Relaxed point defects in GaTi3O12Tl9 (P21)

Each is one defect in a periodic cell, named by the atoms that it adds and removes. Nearby atoms may have rearranged, and its site needn't be the most stable one. Unless it was free, the lattice is the bulk crystal's, which may come from another functional.

O in place of one Ti atom (Ga4O49Ti11Tl36, charge +2), loosely relaxed in r2SCAN:
100
Lattice="7.6966 -10.1423 -0.0284 7.6966 10.1423 -0.0284 -0.092 0 12.8055" pbc="T T T"
Tl 8.424 0.198 0.241
Tl 0.89 0.059 0.605
O 4.828 -6.069 0.774
O 4.856 3.921 0.848
O 8.496 -6.339 0.865
O 8.434 3.669 0.883
O 8.561 -3.222 1.03
O 12.57 -3.274 1.095
O 8.486 6.728 1.063
O 4.713 -3.142 1.192
Tl 6.575 -7.768 1.337
Tl 10.592 2.425 1.313
Tl 2.781 2.604 1.623
Tl 6.556 2.303 1.668
Tl 10.6 -1.87 1.802
Ti 4.733 -4.807 2.046
Ga 8.593 -4.843 1.967
Ga 8.579 5.118 2.039
Ti 4.741 5.284 2.04
Tl 2.614 -2.29 2.074
Tl 6.728 8.073 2.083
Tl 6.797 -1.969 2.19
O 10.552 -4.883 2.427
O 6.624 -4.663 2.492
O 6.643 5.259 2.533
O 10.516 5.329 2.465
O 8.594 -5.233 3.891
O 8.608 4.753 3.95
O 4.741 -5.315 3.965
O 4.739 4.864 4.009
Ti 6.694 -5.277 4.446
Ti 10.505 -5.295 4.439
Tl 8.566 -8.496 4.519
Ti 6.665 4.791 4.477
Ti 10.523 4.802 4.458
Tl 8.644 1.625 4.628
Tl 12.502 1.624 4.608
Tl 4.702 1.577 4.726
Tl 8.623 7.653 4.954
Tl 8.655 -2.361 5.07
Tl 4.791 -2.344 5.095
Tl 12.463 -2.305 5.086
O 6.728 -6.926 5.214
O 2.781 3.2 5.22
O 6.65 3.153 5.257
O 10.562 3.178 5.252
O 10.526 -3.956 5.648
O 6.754 6.206 5.613
O 10.475 6.19 5.619
O 6.69 -3.956 5.659
O 0.936 1.131 6.946
O 8.781 1.101 7.047
O 12.55 1.138 7.095
O 4.67 1.171 7.175
O 8.399 8.285 7.152
O 4.935 -1.917 7.436
O 8.737 -1.926 7.441
O 12.569 -1.858 7.476
Tl 6.756 -7.357 7.652
Tl 6.718 2.614 7.689
Tl 10.604 2.736 7.655
Tl 2.761 2.793 7.667
Tl 10.642 -3.469 8.103
Tl 6.769 -3.395 8.148
Tl 2.851 -3.276 8.124
Ti 0.963 -0.246 8.075
Tl 6.753 6.698 8.078
Ti 4.639 -0.287 8.247
Ti 8.717 -0.288 8.212
Ti 12.558 -0.222 8.267
O 2.781 -0.551 8.418
O 6.8 -0.141 8.586
O 10.643 -0.207 8.754
O 14.505 -0.157 8.803
O 1.008 0.695 9.988
O 4.816 0.096 10.17
O 8.714 -0.152 10.276
O 12.516 0.174 10.278
Ga 6.766 0.071 10.458
Ti 10.629 0.087 10.734
Ga 14.411 0.327 10.677
O 2.218 0.624 10.739
Tl 8.665 3.079 10.73
Tl 4.629 2.57 10.851
Tl 12.412 3.148 10.872
Tl 8.448 -6.652 11.141
Tl 9.094 -3.004 11.384
Tl 12.743 -2.505 11.384
Tl 8.78 7.283 11.371
O 6.84 1.611 11.533
O 6.689 -8.214 11.648
O 10.456 1.674 11.616
O 6.524 -1.38 11.746
O 2.1 1.44 11.868
O 7.133 9.068 11.865
Tl 4.489 -1.28 11.99
O 10.667 -1.225 11.993
Tl 6.313 -4.255 12.256
Tl 6.663 4.952 12.28
O 2.617 -1.409 12.688

O in place of one Ti atom (Ga4O49Ti11Tl36, charge -2), loosely relaxed in r2SCAN:
100
Lattice="7.6966 -10.1423 -0.0284 7.6966 10.1423 -0.0284 -0.092 0 12.8055" pbc="T T T"
Tl 0.825 0.184 0.356
Tl 8.476 0.192 0.416
O 4.897 4.134 0.829
O 4.859 -6.109 0.852
O 8.442 -6.277 0.951
O 8.378 3.913 0.987
O 8.507 -3.231 1.071
O 12.477 -3.123 1.11
O 8.626 6.95 1.139
O 4.743 -3.221 1.151
Tl 10.462 2.561 1.234
Tl 6.583 -7.828 1.414
Tl 2.84 2.563 1.396
Tl 6.507 2.348 1.464
Tl 10.48 -1.905 1.901
Tl 2.851 -1.877 2.008
Tl 6.669 -1.946 2.035
Tl 6.731 8.245 2.031
Ti 4.733 -4.809 2.087
Ga 8.617 -4.801 2.082
Ti 4.761 5.424 2.063
Ga 8.623 5.357 2.139
O 10.563 -4.683 2.505
O 6.613 -4.665 2.604
O 10.551 5.354 2.566
O 6.638 5.613 2.638
O 8.614 -5.301 3.949
O 4.743 -5.436 4.032
O 4.749 4.704 3.961
O 8.591 4.801 4.005
Tl 12.46 1.682 4.201
Ti 6.685 -5.379 4.484
Ti 10.532 -5.335 4.453
Ti 6.661 4.827 4.505
Ti 10.523 4.759 4.518
Tl 8.632 -8.607 4.645
Tl 4.725 1.597 4.612
Tl 8.566 1.627 4.597
Tl 12.46 -2.422 4.821
O 6.737 -7.086 5.105
Tl 4.778 -2.424 5.152
Tl 8.593 -2.432 5.158
Tl 8.569 7.75 5.219
O 2.797 3.14 5.262
O 6.678 3.132 5.258
O 10.471 3.11 5.305
O 10.555 -4.018 5.643
O 6.674 -4.08 5.73
O 6.621 6.134 5.701
O 10.557 6.119 5.684
O 13.374 0.291 6.054
O 12.235 -0.186 6.795
O 12.408 -1.602 7.047
O 4.721 0.962 7.11
O 8.538 1.023 7.13
O 1.153 1.046 7.205
O 4.792 -2.008 7.489
O 8.457 -1.99 7.514
Tl 6.504 -8.139 7.613
Tl 10.682 2.165 7.596
Tl 6.626 2.697 7.627
Tl 2.903 2.783 7.642
O 8.731 8.199 7.576
Tl 6.667 -3.573 8.194
Tl 2.87 -3.53 8.217
Tl 10.639 -3.013 8.248
Ti 4.774 -0.359 8.317
Ti 1.102 -0.277 8.434
Ti 8.492 -0.326 8.353
Tl 6.52 7.36 8.381
O 6.609 -0.479 8.922
O 10.271 -0.528 8.945
O 14.664 -0.314 8.911
O 2.978 -0.592 9.02
O 4.782 0.622 10.184
O 8.481 0.563 10.205
O 1.222 0.59 10.259
Tl 8.646 -7.121 10.635
O 12.358 0.285 10.565
Tl 8.556 3.045 10.59
Ti 10.532 0.216 10.71
Ga 14.236 0.178 10.669
Ga 6.614 0.34 10.757
Tl 12.425 2.981 10.768
Ti 2.999 0.345 10.856
Tl 4.744 3.24 10.853
Tl 8.589 -2.694 11.31
Tl 8.852 7.41 11.392
Tl 4.788 -2.582 11.505
Tl 12.432 -2.513 11.473
O 10.373 1.878 11.612
O 6.801 -8.357 11.654
O 2.923 1.943 11.823
O 6.689 1.955 11.789
O 6.954 8.905 11.849
O 6.746 -1.123 11.923
O 10.259 -1.059 11.978
O 2.905 -0.976 12.081
Tl 6.813 -5.056 12.312
Tl 6.868 5.189 12.335

O in place of one Ti atom (Ga4O49Ti11Tl36, charge -4), loosely relaxed in r2SCAN:
100
Lattice="7.6966 -10.1423 -0.0284 7.6966 10.1423 -0.0284 -0.092 0 12.8055" pbc="T T T"
Tl 8.471 0.097 0.397
O 8.39 -6.064 0.814
O 4.865 4.203 0.849
O 4.901 -6.294 0.881
O 8.32 3.768 1.005
O 8.453 6.777 1.045
O 12.479 -3.085 1.118
Tl 6.83 -7.989 1.183
O 4.779 -3.452 1.204
O 8.482 -3.052 1.189
Tl 6.404 2.281 1.327
Tl 10.479 2.443 1.3
Tl 2.793 2.816 1.445
Tl 6.811 8.56 1.524
Tl 6.071 -1.56 1.649
Tl 10.463 -1.883 2.039
Ti 4.73 -4.987 2.121
Ga 8.533 -4.695 2.073
Tl 2.66 -2.12 2.055
Ga 8.525 5.253 2.11
Ti 4.747 5.484 2.082
O 10.528 -4.598 2.536
O 10.502 5.167 2.521
O 6.598 -4.809 2.639
O 6.594 5.496 2.659
O 8.597 -5.236 3.97
O 4.702 4.784 4.029
O 8.554 4.911 4.041
O 4.714 -5.469 4.098
Ti 6.675 -5.369 4.508
Ti 10.501 -5.299 4.467
Tl 8.567 1.605 4.465
Tl 12.441 1.681 4.522
Ti 6.617 4.827 4.511
Ti 10.48 4.801 4.487
Tl 4.677 1.648 4.565
Tl 8.634 -8.584 4.668
Tl 8.538 -2.428 4.99
Tl 4.817 -2.375 5.146
Tl 12.481 -2.358 5.11
O 6.756 -7.055 5.225
O 6.678 3.112 5.163
O 10.401 3.138 5.24
Tl 8.515 7.751 5.218
O 2.754 3.203 5.313
O 10.547 -3.936 5.635
O 6.656 -4.041 5.723
O 10.536 6.178 5.65
O 6.596 6.086 5.8
O 8.717 0.984 6.886
O 12.309 1.02 6.988
O 4.959 1.117 7.009
O 0.83 1.138 7.19
O 8.73 -2 7.325
O 4.872 -1.972 7.494
O 12.522 -1.958 7.472
Tl 6.77 2.664 7.586
Tl 10.497 2.661 7.599
Tl 6.654 -7.535 7.706
Tl 2.832 2.604 7.719
O 8.508 8.164 7.668
Tl 10.554 -3.462 8.132
Ti 8.684 -0.329 8.119
Tl 2.898 -3.416 8.189
Tl 6.776 -3.36 8.233
Ti 12.444 -0.278 8.231
Ti 4.768 -0.233 8.215
O 2.899 -0.278 8.332
Tl 6.641 6.667 8.285
Ti 1.024 -0.269 8.391
O 6.875 -0.481 8.656
O 14.287 -0.154 8.716
O 10.541 -0.517 8.785
O 8.711 0.655 9.942
O 4.977 0.422 9.992
O 12.36 0.452 10.146
O 0.908 0.023 10.261
Ga 6.821 0.256 10.519
Ga 14.357 0.202 10.64
Ti 10.515 0.315 10.65
Tl 4.634 2.814 10.711
Tl 8.594 3.132 10.715
Tl 12.463 3.097 10.735
Tl 8.677 -6.788 10.796
Tl 4.772 -2.159 10.982
Tl 8.632 7.559 11.187
Tl 12.313 -2.655 11.424
O 6.734 -8.264 11.516
Tl 8.796 -2.918 11.493
O 7.065 -1.202 11.679
O 6.875 1.754 11.705
O 10.479 1.879 11.651
O 14.239 -1.292 11.763
O 10.355 -0.987 11.867
O 2.727 2.361 11.933
Tl 6.791 5.184 12.304
Tl 6.46 -4.793 12.388
O 2.911 -1.863 12.544
Tl 1.666 0.368 12.609
O 3.952 -0.793 12.775

O in place of one Ti atom (Ga4O49Ti11Tl36, charge +1, atomic moments summing to 0.9 μB), loosely relaxed in r2SCAN:
100
Lattice="7.6966 -10.1423 -0.0284 7.6966 10.1423 -0.0284 -0.092 0 12.8055" pbc="T T T"
Tl 8.439 0.173 0.265
Tl 0.869 0.15 0.565
O 4.799 -6.058 0.75
O 8.471 -6.32 0.825
O 4.833 3.872 0.827
O 8.467 3.748 0.898
O 8.567 -3.221 1.036
O 12.528 -3.335 1.06
O 4.803 -3.175 1.085
O 8.447 6.809 1.102
Tl 10.556 2.471 1.319
Tl 6.543 -7.74 1.371
Tl 2.759 2.592 1.637
Tl 6.603 2.337 1.65
Tl 10.613 -1.911 1.82
Ga 8.588 -4.851 1.966
Ti 4.711 -4.78 2.015
Ti 4.734 5.234 2.02
Tl 6.668 8.132 2.024
Ga 8.593 5.208 2.068
Tl 2.715 -2.076 2.17
Tl 6.774 -1.997 2.194
O 10.538 -4.906 2.423
O 6.625 -4.658 2.496
O 6.624 5.232 2.53
O 10.528 5.355 2.465
O 4.749 -5.323 3.946
O 8.586 -5.274 3.883
O 4.716 4.775 3.988
O 8.602 4.811 3.974
Ti 6.682 -5.308 4.439
Ti 10.497 -5.344 4.434
Tl 8.556 -8.539 4.495
Ti 6.65 4.739 4.481
Ti 10.532 4.824 4.462
Tl 8.677 1.587 4.587
Tl 12.474 1.601 4.593
Tl 4.691 1.526 4.689
Tl 8.657 -2.402 5.074
Tl 12.486 -2.386 5.104
Tl 8.517 7.695 5.058
O 6.705 -6.972 5.184
Tl 4.799 -2.363 5.159
O 6.674 3.068 5.203
O 2.757 3.155 5.221
O 10.55 3.177 5.231
O 10.524 -4.004 5.644
O 10.543 6.174 5.645
O 6.705 -4.008 5.676
O 6.63 6.067 5.693
O 0.915 1.033 6.91
O 8.797 1.059 6.993
O 4.683 1.145 7.128
O 12.539 1.122 7.085
O 8.383 8.2 7.384
O 8.73 -1.953 7.452
O 4.952 -1.938 7.525
O 12.592 -1.863 7.498
Tl 6.766 -7.416 7.618
Tl 6.73 2.587 7.631
Tl 2.76 2.717 7.648
Tl 10.582 2.726 7.616
Tl 10.65 -3.485 8.096
Ti 0.956 -0.282 8.123
Tl 6.773 -3.438 8.168
Tl 2.842 -3.307 8.164
Ti 8.718 -0.299 8.193
Tl 6.706 6.599 8.161
Ti 4.65 -0.279 8.263
Ti 12.55 -0.225 8.271
O 2.793 -0.524 8.437
O 6.814 -0.107 8.569
O 10.636 -0.219 8.743
O 14.502 -0.086 8.839
O 1.048 0.752 10.012
O 4.839 0.152 10.169
O 8.708 -0.12 10.254
O 12.478 0.17 10.281
Ga 6.777 0.122 10.447
Ti 10.599 0.103 10.735
Ga 14.34 0.325 10.707
O 2.293 0.723 10.667
Tl 4.761 2.7 10.838
Tl 8.669 3.126 10.752
Tl 12.373 3.17 10.865
Tl 8.413 -6.616 11.122
Tl 9.074 -2.988 11.402
Tl 12.706 -2.525 11.375
Tl 8.825 7.308 11.439
O 6.88 1.647 11.544
O 6.669 -8.197 11.636
O 10.447 1.698 11.608
O 6.56 -1.348 11.72
O 2.303 1.579 11.719
O 7.079 9.049 11.845
Tl 4.533 -1.248 12.007
O 10.627 -1.19 12.012
Tl 6.285 -4.283 12.243
Tl 6.735 5.063 12.335
O 2.647 -1.322 12.591

O in place of one Ti atom (Ga4O49Ti11Tl36, charge -1, atomic moments summing to 0.9 μB), loosely relaxed in r2SCAN:
100
Lattice="7.6966 -10.1423 -0.0284 7.6966 10.1423 -0.0284 -0.092 0 12.8055" pbc="T T T"
Tl 0.812 0.156 0.356
Tl 8.505 0.198 0.4
O 4.859 -6.097 0.841
O 4.887 4.105 0.817
O 8.424 -6.276 0.939
O 8.407 3.907 0.985
O 4.755 -3.215 1.142
O 8.523 -3.228 1.082
O 12.475 -3.15 1.113
O 8.619 6.952 1.133
Tl 10.466 2.561 1.234
Tl 6.583 -7.836 1.383
Tl 2.826 2.548 1.383
Tl 6.516 2.331 1.452
Tl 10.48 -1.913 1.89
Tl 2.863 -1.878 2.01
Tl 6.673 -1.934 2.028
Ti 4.755 5.396 2.049
Tl 6.732 8.226 2.022
Ti 4.742 -4.803 2.076
Ga 8.608 -4.809 2.08
Ga 8.629 5.359 2.129
O 10.557 -4.718 2.504
O 6.609 -4.648 2.62
O 10.562 5.393 2.574
O 6.638 5.576 2.626
O 4.747 -5.515 4.011
O 8.605 -5.325 3.954
O 4.75 4.73 3.977
O 8.599 4.816 4.004
Tl 12.437 1.829 4.198
Ti 6.687 -5.378 4.495
Ti 10.525 -5.349 4.452
Ti 6.672 4.814 4.5
Ti 10.524 4.771 4.506
Tl 8.646 -8.594 4.618
Tl 4.727 1.577 4.606
Tl 8.551 1.6 4.598
Tl 12.466 -2.557 4.799
O 6.75 -7.073 5.198
Tl 4.78 -2.392 5.158
Tl 8.584 -2.429 5.153
O 6.685 3.125 5.244
Tl 8.594 7.737 5.197
O 2.806 3.131 5.256
O 10.457 3.113 5.3
O 10.559 -4.023 5.643
O 6.655 -4.076 5.722
O 6.623 6.125 5.706
O 10.583 6.115 5.68
O 13.302 0.212 6.185
O 12.323 -0.269 6.972
O 12.389 -1.631 7.1
O 4.726 0.982 7.106
O 8.574 1.043 7.134
O 1.103 1.087 7.188
O 4.791 -1.992 7.502
O 8.446 -1.987 7.513
Tl 6.623 -7.883 7.619
Tl 10.587 2.363 7.617
Tl 6.626 2.695 7.629
Tl 2.918 2.778 7.645
O 8.716 8.205 7.559
Tl 2.881 -3.497 8.231
Tl 6.645 -3.538 8.215
Tl 10.525 -3.108 8.297
Ti 4.771 -0.335 8.319
Ti 1.059 -0.257 8.408
Ti 8.516 -0.315 8.353
Tl 6.615 7.266 8.39
O 10.282 -0.572 8.948
O 6.618 -0.437 8.903
O 14.631 -0.318 8.869
O 2.952 -0.54 8.974
O 1.174 0.578 10.243
O 4.77 0.583 10.203
O 8.507 0.559 10.2
O 12.368 0.316 10.537
Ga 14.251 0.184 10.643
Tl 8.574 3.043 10.591
Tl 8.645 -7.113 10.652
Ti 10.549 0.207 10.703
Ga 6.624 0.34 10.749
Ti 2.966 0.338 10.835
Tl 12.413 2.977 10.781
Tl 4.734 3.228 10.85
Tl 8.599 -2.7 11.325
Tl 8.851 7.395 11.398
Tl 4.794 -2.561 11.501
Tl 12.448 -2.518 11.465
O 10.376 1.865 11.632
O 6.801 -8.357 11.659
O 2.891 1.936 11.8
O 6.697 1.956 11.77
O 6.948 8.902 11.825
O 6.772 -1.121 11.916
O 10.29 -1.068 11.975
O 2.869 -0.98 12.061
Tl 6.798 -5.044 12.295
Tl 6.872 5.167 12.328

O in place of one Ti atom (Ga4O49Ti11Tl36, charge -3, atomic moments summing to 0.8 μB), relaxed in r2SCAN:
100
Lattice="7.6966 -10.1423 -0.0284 7.6966 10.1423 -0.0284 -0.092 0 12.8055" pbc="T T T"
Tl 7.98 0.208 0.367
O 4.446 -0.454 0.494
O 4.802 4.035 0.847
O 8.375 -6.26 0.885
O 4.856 -6.155 0.853
O 8.406 3.92 0.859
O 12.444 -3.187 1.02
O 8.521 -3.211 1.096
O 8.576 7.012 1.114
Tl 6.667 -8.054 1.238
Tl 10.444 2.477 1.22
O 4.731 -3.199 1.266
O 5.391 0.056 1.3
Tl 2.742 2.433 1.284
Tl 6.7 8.549 1.569
Tl 10.47 -1.792 1.741
Tl 6.545 2.559 1.837
Ga 8.603 -4.834 2.047
Ti 4.703 5.4 2.013
Ga 8.57 5.377 2.018
Ti 4.7 -4.841 2.068
Tl 2.795 -1.807 2.102
Tl 6.704 -2.079 2.329
O 10.521 -4.725 2.494
O 10.508 5.299 2.484
O 6.594 5.436 2.533
O 6.605 -4.68 2.592
O 8.576 -5.315 3.944
O 8.556 4.886 3.93
O 4.708 -5.331 4.031
O 4.713 4.757 3.965
Ti 10.5 -5.357 4.426
Ti 6.638 4.817 4.447
Ti 10.471 4.821 4.441
Tl 8.527 -8.531 4.482
Ti 6.65 -5.308 4.471
Tl 8.614 1.579 4.534
Tl 12.428 1.62 4.523
Tl 4.653 1.579 4.603
Tl 12.428 -2.411 4.991
Tl 8.495 7.755 5.11
O 6.649 -6.999 5.183
Tl 4.694 -2.372 5.219
Tl 8.64 -2.394 5.158
O 2.752 3.132 5.234
O 6.695 3.129 5.168
O 10.458 3.148 5.189
O 10.519 -4.034 5.636
O 6.664 -3.995 5.7
O 6.607 6.124 5.672
O 10.476 6.144 5.656
O 8.302 -9.138 6.942
O 8.803 0.978 6.941
O 12.428 1.003 7.044
O 4.659 1.184 7.088
O 12.334 -1.997 7.323
O 8.56 -1.999 7.526
O 8.49 8.138 7.481
Tl 6.593 -7.445 7.599
O 4.758 -1.915 7.584
Tl 2.657 2.63 7.639
Tl 6.67 2.617 7.593
Tl 10.545 2.675 7.571
Tl 10.531 -3.513 8.139
Tl 2.744 -3.366 8.234
Tl 6.628 -3.413 8.244
Ti 12.42 -0.374 8.209
Ti 0.775 -0.265 8.236
Ti 8.635 -0.286 8.209
Tl 6.602 6.778 8.24
Ti 4.549 -0.204 8.271
O 2.676 -0.28 8.481
O 6.731 -0.133 8.594
O 14.229 -0.651 8.768
O 10.542 -0.511 8.795
O 0.614 0.626 9.964
O 4.723 0.307 10.099
O 12.405 0.417 10.121
O 8.703 0.476 10.062
Ga 6.632 0.228 10.468
Tl 8.544 -7.112 10.648
Tl 8.605 3.016 10.613
Ti 10.543 0.24 10.687
Ga 14.288 0.209 10.697
Tl 4.576 2.853 10.683
Tl 12.414 3.104 10.73
Tl 12.405 -2.666 11.342
Tl 2.535 -0.115 11.326
Tl 8.763 -2.834 11.362
Tl 8.567 7.352 11.498
Tl 4.795 -2.44 11.617
O 6.914 -1.269 11.559
O 6.747 1.748 11.574
O 10.499 1.839 11.625
O 6.565 -8.287 11.687
O 2.688 2.083 11.796
O 6.663 8.861 11.847
O 10.481 -1.075 11.895
Tl 6.627 4.901 12.188
Tl 6.733 -5.035 12.33

O in place of one Tl atom (Ga4O49Ti12Tl35, charge +1), loosely relaxed in r2SCAN:
100
Lattice="7.6966 -10.1423 -0.0284 7.6966 10.1423 -0.0284 -0.092 0 12.8055" pbc="T T T"
Tl 8.368 0.071 0.377
O 4.859 4.12 0.798
O 8.51 -3.494 0.932
O 8.458 3.944 0.865
O 8.401 -6.557 1.041
O 4.817 -3.554 0.984
Tl 6.833 -8.088 1.075
O 5.127 -6.551 1.076
O 12.707 -3.047 1.167
O 8.532 7.043 1.19
Tl 2.944 2.315 1.278
Tl 10.449 2.433 1.329
Tl 6.84 8.43 1.276
Tl 6.602 2.421 1.481
Tl 3 -1.81 1.672
Tl 10.462 -2.018 1.816
Tl 6.675 -2.179 1.932
Ti 4.812 5.404 2.048
Ti 4.806 -5.024 2.072
Ga 8.646 -4.97 2.08
O 14.364 0.219 2.12
Ga 8.632 5.345 2.09
O 10.585 -4.734 2.445
O 10.591 5.18 2.441
O 6.68 5.365 2.54
O 6.676 -4.716 2.597
O 4.785 -5.301 4.042
O 8.654 -5.321 3.967
O 4.779 4.856 3.963
O 8.636 5.002 3.994
Ti 10.575 -5.267 4.45
Ti 6.724 -5.288 4.512
Ti 6.704 4.877 4.48
Ti 10.549 4.866 4.466
Tl 8.631 -8.462 4.569
Tl 4.751 1.65 4.627
Tl 8.632 1.653 4.584
Tl 12.493 1.651 4.553
Tl 4.78 -2.299 5.096
Tl 8.62 -2.29 5.094
Tl 12.516 -2.262 5.064
Tl 8.592 7.827 5.054
O 6.724 -6.958 5.249
O 6.736 3.206 5.209
O 10.49 3.235 5.25
O 2.9 3.246 5.288
O 10.575 -3.894 5.605
O 10.583 6.25 5.627
O 6.737 -3.94 5.693
O 6.661 6.206 5.694
O 8.663 1.128 7.045
O 0.917 1.105 7.126
O 4.695 1.137 7.105
O 12.495 1.096 7.08
O 4.772 -1.86 7.497
O 8.604 -1.866 7.494
O 12.515 -1.88 7.476
O 8.587 8.268 7.496
Tl 6.695 -7.422 7.647
Tl 6.693 2.73 7.615
Tl 10.58 2.732 7.616
Tl 2.823 2.759 7.655
Tl 2.848 -3.43 8.111
Tl 6.697 -3.407 8.143
Tl 10.568 -3.435 8.072
Tl 6.709 6.717 8.153
Ti 0.917 -0.235 8.324
Ti 4.739 -0.221 8.285
Ti 8.632 -0.205 8.252
Ti 12.487 -0.246 8.278
O 6.686 -0.154 8.737
O 2.828 -0.276 8.836
O 10.564 -0.263 8.755
O 14.401 -0.227 8.827
O 8.665 0.377 10.178
O 12.451 0.215 10.278
O 0.95 0.294 10.319
O 4.739 0.253 10.262
Ga 6.665 0.208 10.643
Tl 8.65 -7.131 10.704
Ga 14.396 0.136 10.746
Ti 10.557 0.21 10.718
Tl 8.62 3.02 10.681
Ti 2.852 0.203 10.806
Tl 4.804 3.053 10.79
Tl 12.405 3.082 10.779
Tl 8.709 -2.804 11.18
Tl 8.785 7.454 11.23
Tl 12.334 -2.699 11.295
Tl 4.813 -2.622 11.282
O 6.678 -8.362 11.706
O 6.858 -1.29 11.748
O 2.876 1.818 11.683
O 6.753 1.779 11.678
O 10.52 1.792 11.654
O 10.404 -1.136 11.91
O 6.732 8.749 11.858
O 2.865 -1.141 12
Tl 6.831 5.142 12.254
Tl 6.792 -4.991 12.362

O in place of one Tl atom (Ga4O49Ti12Tl35, charge -1), loosely relaxed in r2SCAN:
100
Lattice="7.6966 -10.1423 -0.0284 7.6966 10.1423 -0.0284 -0.092 0 12.8055" pbc="T T T"
Tl 8.324 0.033 0.41
O 4.892 3.904 0.708
O 8.522 3.785 0.834
O 8.446 -6.42 0.861
O 12.407 -3.381 0.918
Tl 6.814 -7.984 1.046
O 5.129 -6.617 1.039
O 4.833 -3.62 0.986
O 8.515 -3.415 0.99
O 8.717 6.873 1.075
Tl 2.614 1.94 1.416
Tl 10.465 2.322 1.363
Tl 6.583 2.379 1.539
Tl 6.872 8.603 1.642
Tl 10.556 -2.055 1.749
Tl 2.898 -1.9 1.679
O 8.043 -9.387 1.845
Ti 4.749 5.238 1.912
Ga 8.671 -4.973 2.034
Tl 6.634 -2.183 1.963
Ga 8.709 5.25 1.992
Ti 4.832 -5.079 2.065
O 10.563 -4.905 2.432
O 10.648 4.988 2.42
O 6.668 5.249 2.403
O 6.699 -4.806 2.579
O 4.787 4.905 3.938
O 8.656 5.029 3.907
O 8.657 -5.323 3.967
O 4.801 -5.234 4.062
Ti 10.594 -5.274 4.42
Ti 6.701 4.923 4.371
Ti 10.558 4.86 4.443
Ti 6.753 -5.293 4.513
Tl 8.643 -8.528 4.626
Tl 4.761 1.684 4.634
Tl 8.603 1.687 4.593
Tl 12.479 1.662 4.611
Tl 12.491 -2.236 5
Tl 8.622 7.871 5.003
Tl 4.778 -2.317 5.109
Tl 8.618 -2.296 5.072
O 6.7 -6.964 5.244
O 6.754 3.282 5.179
O 10.507 3.237 5.251
O 2.946 3.256 5.289
O 10.578 -3.857 5.545
O 6.683 6.305 5.546
O 10.558 6.254 5.598
O 6.775 -3.952 5.711
O 4.658 1.142 7.137
O 12.482 1.143 7.084
O 8.612 1.169 7.071
O 0.896 1.185 7.28
O 4.746 -1.864 7.518
O 8.58 -1.842 7.489
O 12.486 -1.835 7.461
O 8.563 8.312 7.467
Tl 6.651 2.765 7.623
Tl 6.688 -7.374 7.68
Tl 2.836 2.796 7.689
Tl 10.533 2.756 7.653
Tl 10.574 -3.407 8.031
Tl 2.792 -3.397 8.107
Tl 6.695 6.749 8.057
Tl 6.691 -3.378 8.157
Ti 4.704 -0.222 8.314
Ti 8.602 -0.189 8.262
Ti 12.467 -0.21 8.282
Ti 0.889 -0.229 8.382
O 6.655 -0.16 8.75
O 10.536 -0.226 8.734
O 14.363 -0.226 8.848
O 2.807 -0.299 8.859
O 8.634 0.31 10.192
O 4.715 0.207 10.29
O 12.403 0.309 10.255
O 0.929 0.219 10.361
Ga 6.635 0.171 10.663
Ti 10.529 0.226 10.723
Tl 8.667 -7.069 10.814
Ti 2.829 0.181 10.849
Ga 14.365 0.16 10.784
Tl 8.543 3.071 10.844
Tl 12.377 3.105 10.824
Tl 4.752 3.118 11.037
Tl 8.756 -2.764 11.169
Tl 12.415 -2.661 11.29
Tl 4.732 -2.635 11.283
Tl 8.657 7.543 11.293
O 6.641 -8.279 11.626
O 6.749 1.703 11.739
O 2.81 1.778 11.723
O 10.465 1.794 11.668
O 6.827 -1.344 11.753
O 10.421 -1.119 11.919
O 6.645 8.816 11.903
O 2.868 -1.14 12.062
Tl 6.818 -4.872 12.327
Tl 6.837 5.293 12.39
